Relaxed structures: I4/mmm MoSi2(110) on P63/mmc MoSe2(0001)

4 cells of MoSi2(110) on 7 of MoSe2(0001), with [1-1-1] along [5-4-10]; the film is strained by −3.0% and −3.2% in the plane and +0.8% along its normal. The learned potential PET-MAD placed the film on the substrate, for up to three pairs of terminations. DFT then relaxed up to 6 Å on each side of the interface, with the rest of the substrate held and the rest of the film rigid, and the same atoms of each slab alone.

The interface (52 Mo, 56 Se and 48 Si atoms), relaxed in r2SCAN+rVV10:
156
Lattice="-1.655 8.5995 0 -6.6199 -5.733 0 0 0 50.4" pbc="T T F"
Se -6.615 -1.911 6.676
Se -3.305 -1.911 6.676
Se -4.96 0.955 6.676
Se -1.65 0.955 6.676
Se -6.615 3.822 6.676
Se -3.305 3.822 6.676
Se -1.65 6.688 6.676
Mo -6.617 -3.823 8.331
Mo -4.962 -0.956 8.331
Mo -1.652 -0.956 8.331
Mo -6.617 1.91 8.331
Mo -3.307 1.91 8.331
Mo -4.962 4.777 8.331
Mo -1.652 4.777 8.331
Se -6.617 -1.912 9.98
Se -3.307 -1.912 9.98
Se -4.962 0.954 9.98
Se -1.653 0.954 9.98
Se -6.617 3.821 9.98
Se -3.308 3.821 9.98
Se -1.653 6.687 9.98
Se -6.62 -3.822 13.265
Se -4.965 -0.955 13.265
Se -1.655 -0.956 13.265
Se -6.62 1.911 13.265
Se -3.31 1.911 13.265
Se -4.965 4.777 13.265
Se -1.655 4.777 13.265
Mo -6.62 -1.911 14.924
Mo -3.31 -1.911 14.924
Mo -4.965 0.956 14.924
Mo -1.655 0.955 14.924
Mo -6.62 3.822 14.924
Mo -3.31 3.822 14.924
Mo -1.655 6.689 14.924
Se -6.62 -3.822 16.583
Se -4.965 -0.955 16.583
Se -1.655 -0.956 16.583
Se -6.62 1.911 16.583
Se -3.31 1.911 16.583
Se -4.965 4.777 16.583
Se -1.655 4.777 16.583
Se -6.62 -1.911 19.828
Se -3.31 -1.911 19.828
Se -4.965 0.956 19.828
Se -1.655 0.955 19.828
Se -6.62 3.822 19.828
Se -3.31 3.822 19.828
Se -1.655 6.689 19.828
Mo -6.62 -3.822 21.487
Mo -4.965 -0.955 21.487
Mo -1.655 -0.956 21.487
Mo -6.62 1.911 21.487
Mo -3.31 1.911 21.487
Mo -4.965 4.777 21.487
Mo -1.655 4.777 21.487
Se -6.62 -1.911 23.146
Se -3.31 -1.911 23.146
Se -4.965 0.956 23.146
Se -1.655 0.955 23.146
Se -6.62 3.822 23.146
Se -3.31 3.822 23.146
Se -1.655 6.689 23.146
Se -6.597 -3.801 26.326
Se -4.91 -0.992 26.328
Se -1.668 -0.971 26.292
Se -6.596 1.936 26.279
Se -3.288 1.905 26.273
Se -1.603 4.738 26.284
Se -4.98 4.76 26.333
Mo -4.936 0.936 27.926
Mo -1.633 0.963 27.946
Mo -3.301 3.809 27.936
Mo -1.634 6.671 27.885
Mo -3.282 -1.953 28.008
Mo -6.562 -1.912 27.996
Mo -6.639 3.823 27.999
Se -6.624 1.857 29.545
Se -3.303 1.909 29.545
Se -1.588 -0.972 29.572
Se -1.64 4.79 29.558
Se -6.701 -3.768 29.716
Se -4.837 -0.903 29.71
Se -4.956 4.646 29.71
Si -3.261 1.907 32.224
Mo -4.157 -0.48 32.402
Si -1.669 0.035 32.369
Si -5.764 1.51 32.396
Mo -0.755 2.393 32.408
Mo -4.935 3.902 32.401
Si -2.453 4.331 32.406
Si -4.944 -2.838 32.509
Si -6.625 -0.946 32.47
Si -7.397 3.323 32.457
Si -4.076 6.257 32.473
Mo -1.627 6.71 32.522
Si -4.106 2.897 34.638
Si -6.599 -4.27 34.662
Mo -5.767 -1.887 34.704
Si -3.295 -1.396 34.674
Si -7.422 0.035 34.696
Si -4.929 0.498 34.653
Mo -2.458 0.98 34.662
Mo -6.575 2.421 34.704
Si -1.624 3.357 34.664
Si -5.748 4.792 34.687
Mo -3.285 5.275 34.698
Si -2.449 7.669 34.676
Si -4.939 -2.839 36.974
Si -6.585 -0.935 36.977
Mo -4.107 -0.452 36.96
Si -1.634 0.033 36.957
Si -5.762 1.463 36.97
Si -3.276 1.931 36.958
Mo -0.799 2.412 36.958
Si -7.412 3.366 36.97
Mo -4.932 3.845 36.962
Si -2.457 4.327 36.971
Si -4.103 6.232 36.971
Mo -1.626 6.715 36.961
Si -6.591 -4.272 39.247
Mo -5.762 -1.886 39.247
Si -3.281 -1.405 39.247
Si -7.419 0.028 39.247
Si -4.934 0.5 39.247
Mo -2.453 0.981 39.247
Mo -6.59 2.414 39.247
Si -4.109 2.894 39.247
Si -1.624 3.367 39.247
Si -5.762 4.8 39.247
Mo -3.28 5.281 39.247
Si -2.452 7.667 39.247
Si -4.933 -2.838 41.535
Si -6.586 -0.929 41.535
Mo -4.104 -0.451 41.495
Si -1.623 0.028 41.535
Si -5.761 1.461 41.535
Si -3.276 1.938 41.535
Mo -0.794 2.416 41.495
Si -7.414 3.371 41.535
Mo -4.932 3.849 41.495
Si -2.451 4.328 41.535
Si -4.104 6.237 41.535
Mo -1.622 6.716 41.495
Mo -5.755 -1.881 43.708
Mo -2.445 0.986 43.708
Mo -6.582 2.419 43.708
Mo -3.272 5.286 43.708
Si -6.595 -4.255 43.803
Si -3.285 -1.389 43.803
Si -7.423 0.045 43.803
Si -4.916 0.496 43.805
Si -4.113 2.911 43.803
Si -1.606 3.362 43.805
Si -5.743 4.795 43.805
Si -2.433 7.662 43.805

The strained slab of I4/mmm MoSi2(110) alone (24 Mo and 48 Si atoms), relaxed in r2SCAN+rVV10:
72
Lattice="-1.655 8.5995 0 -6.6199 -5.733 0 0 0 25.6" pbc="T T F"
Si -4.933 -2.836 7.083
Si -6.558 -0.957 7.083
Si -1.623 0.031 7.083
Si -5.761 1.464 7.083
Si -3.248 1.909 7.083
Si -7.386 3.342 7.083
Si -2.451 4.331 7.083
Si -4.076 6.209 7.083
Mo -4.091 -0.463 7.167
Mo -0.781 2.403 7.167
Mo -4.918 3.837 7.167
Mo -1.608 6.703 7.167
Si -6.58 -4.277 9.348
Si -3.27 -1.411 9.348
Si -7.408 0.022 9.348
Si -4.912 0.484 9.348
Si -4.098 2.889 9.348
Si -1.602 3.351 9.348
Si -5.74 4.784 9.348
Si -2.43 7.65 9.348
Mo -5.746 -1.897 9.39
Mo -2.436 0.97 9.39
Mo -6.574 2.403 9.39
Mo -3.264 5.27 9.39
Si -6.572 -0.942 11.65
Si -3.262 1.924 11.65
Si -7.399 3.357 11.65
Si -4.089 6.224 11.65
Si -4.923 -2.851 11.65
Mo -4.092 -0.463 11.655
Si -1.613 0.016 11.65
Si -5.75 1.449 11.65
Mo -0.783 2.403 11.655
Mo -4.92 3.836 11.655
Si -2.44 4.316 11.65
Mo -1.61 6.703 11.655
Si -6.577 -4.283 13.931
Mo -5.749 -1.897 13.931
Si -3.268 -1.417 13.931
Si -7.405 0.017 13.931
Si -4.92 0.489 13.931
Mo -2.439 0.97 13.931
Mo -6.576 2.403 13.931
Si -4.095 2.883 13.931
Si -1.611 3.356 13.931
Si -5.748 4.789 13.931
Mo -3.266 5.269 13.931
Si -2.438 7.655 13.931
Si -4.919 -2.85 16.22
Si -6.573 -0.94 16.219
Mo -4.091 -0.462 16.179
Si -1.609 0.017 16.22
Si -5.747 1.45 16.22
Si -3.263 1.926 16.219
Mo -0.781 2.405 16.179
Si -7.4 3.36 16.219
Mo -4.918 3.838 16.179
Si -2.437 4.317 16.22
Si -4.09 6.226 16.219
Mo -1.608 6.704 16.179
Mo -5.741 -1.892 18.392
Mo -2.431 0.975 18.392
Mo -6.568 2.408 18.392
Mo -3.258 5.274 18.392
Si -6.581 -4.266 18.487
Si -3.271 -1.4 18.487
Si -7.409 0.033 18.487
Si -4.902 0.484 18.49
Si -4.099 2.9 18.487
Si -1.592 3.351 18.49
Si -5.73 4.784 18.49
Si -2.42 7.651 18.49
